Relaxed point defects in CdTe2In2As2Mg (Pmn21)

Each is one defect in a periodic cell, named by the atoms that it adds and removes. Nearby atoms may have rearranged, and its site needn't be the most stable one. Unless it was free, the lattice is the bulk crystal's, which may come from another functional.

One Cd vacancy (As16Cd7In16Mg8Te16), relaxed in r2SCAN:
63
Lattice="-8.8488 0 6.2646 17.6975 0 0 0 18.0554 0" pbc="T T T"
Mg 0 14.488 0.027
In 4.424 10.124 0.148
In 13.273 10.124 0.148
Mg 4.431 14.431 0.101
Mg 8.849 14.396 0.111
Mg 13.267 14.431 0.101
Cd 4.304 1.191 0.221
Cd 8.849 1.19 0.183
Cd 13.393 1.191 0.221
In 0 5.887 0.197
In 0 10.132 0.16
In 8.849 10.122 0.151
In 4.426 5.931 0.271
In 13.271 5.931 0.271
In 8.849 5.952 0.277
Te -1.91 1.222 1.668
Te 1.91 1.222 1.668
As -2.201 5.765 1.723
As 2.201 5.765 1.723
As 6.642 5.767 1.749
As 11.056 5.767 1.749
As -2.215 10.068 1.695
As 2.215 10.068 1.695
As 6.635 10.07 1.693
As 11.063 10.07 1.693
Te -2.203 14.488 1.77
Te 2.203 14.488 1.77
Te 6.643 14.49 1.803
Te 11.055 14.49 1.803
Te 6.596 1.223 1.88
Te 11.101 1.223 1.88
Mg -2.194 3.569 3.166
Mg 2.194 3.569 3.166
Cd -2.192 16.982 3.216
Cd 2.192 16.982 3.216
Mg 6.721 3.652 3.313
Mg 10.976 3.652 3.313
In -2.215 7.906 3.274
In 2.215 7.906 3.274
In 6.639 7.92 3.289
In 11.058 7.92 3.289
In -2.215 12.108 3.391
In 2.215 12.108 3.391
In 6.636 12.1 3.406
In 11.061 12.1 3.406
Cd 6.755 16.877 3.396
Cd 10.943 16.877 3.396
As -4.421 7.97 4.829
As 0 7.973 4.82
As 4.421 7.97 4.829
As 8.849 7.99 4.828
Te -4.408 3.566 4.887
Te 0 3.583 4.904
Te 4.408 3.566 4.887
As -4.42 12.278 4.873
As 0 12.268 4.862
As 4.42 12.278 4.873
As 8.849 12.278 4.871
Te 0 16.827 4.996
Te -4.405 16.86 4.964
Te 4.405 16.86 4.964
Te 8.849 3.446 5.061
Te 8.849 17.035 5.207
